Relaxed structures: Pm-3m ScPd3(111) on Fm-3m Pd(111)

1 cell of ScPd3(111) on 4 of Pd(111), with [1-10] along [10-1]; the film is strained by −1.7% and −1.7% in the plane and +1.4% along its normal. The learned potential PET-MAD placed the film on the substrate, for up to three pairs of terminations. DFT then relaxed up to 6 Å on each side of the interface, with the rest of the substrate held and the rest of the film rigid, and the same atoms of each slab alone.

The interface (42 Pd and 6 Sc atoms), relaxed in r2SCAN+rVV10:
48
Lattice="5.5115 0 0 -2.7557 4.7731 0 0 0 38.4" pbc="T T F"
Pd 1.381 0.795 6.713
Pd 4.136 0.795 6.713
Pd 0.003 3.182 6.713
Pd 2.758 3.182 6.713
Pd 0.001 1.588 8.968
Pd 2.757 1.588 8.968
Pd -1.377 3.974 8.968
Pd 1.379 3.974 8.968
Pd 0 0 11.195
Pd 2.756 0 11.195
Pd -1.378 2.387 11.195
Pd 1.378 2.387 11.195
Pd 1.369 0.804 13.428
Pd 4.125 0.801 13.442
Pd -0.006 3.186 13.43
Pd 2.745 3.186 13.428
Pd -0.016 1.599 15.685
Pd 2.738 1.601 15.683
Pd -1.391 3.985 15.66
Pd 1.363 3.987 15.685
Pd 2.748 0.005 17.947
Pd 5.506 0.002 17.944
Pd 1.368 2.391 17.944
Pd 4.125 2.389 17.947
Pd 1.382 0.794 20.211
Sc 4.139 0.791 20.201
Pd 0.005 3.178 20.21
Pd 2.758 3.177 20.211
Pd 0.012 1.585 22.508
Pd 2.766 1.584 22.509
Sc -1.37 3.971 22.509
Pd 1.388 3.969 22.508
Pd -1.365 2.378 24.813
Sc 1.391 2.378 24.813
Pd -2.743 4.764 24.813
Pd 0.013 4.764 24.813
Pd 1.391 0.787 27.135
Sc 4.146 0.787 27.135
Pd 0.013 3.173 27.135
Pd 2.769 3.173 27.135
Pd 0.01 1.586 29.44
Pd 2.767 1.583 29.44
Pd 1.389 3.972 29.439
Sc -1.368 3.969 29.459
Pd -1.37 2.395 31.725
Sc 1.389 2.381 31.684
Pd -2.732 4.759 31.725
Pd -0.004 4.755 31.724

The strained slab of Pm-3m ScPd3(111) alone (18 Pd and 6 Sc atoms), relaxed in r2SCAN+rVV10:
24
Lattice="5.5115 0 0 -2.7557 4.7731 0 0 0 25.6" pbc="T T F"
Pd 1.379 0.78 7.035
Pd 0.004 3.175 7.031
Pd 2.766 3.18 7.035
Sc 4.133 0.792 7.112
Pd 0.006 1.581 9.329
Pd 2.763 1.581 9.329
Sc -1.37 3.967 9.313
Pd 1.386 3.97 9.328
Pd -1.368 2.375 11.639
Sc 1.388 2.375 11.639
Pd -2.745 4.761 11.639
Pd 0.01 4.761 11.639
Pd 1.388 0.784 13.962
Sc 4.144 0.784 13.962
Pd 0.01 3.17 13.962
Pd 2.766 3.17 13.962
Pd 0.007 1.583 16.267
Pd 2.764 1.58 16.266
Sc -1.371 3.966 16.286
Pd 1.386 3.969 16.266
Sc 1.386 2.378 18.51
Pd -1.372 2.392 18.552
Pd -2.734 4.756 18.552
Pd -0.006 4.753 18.55
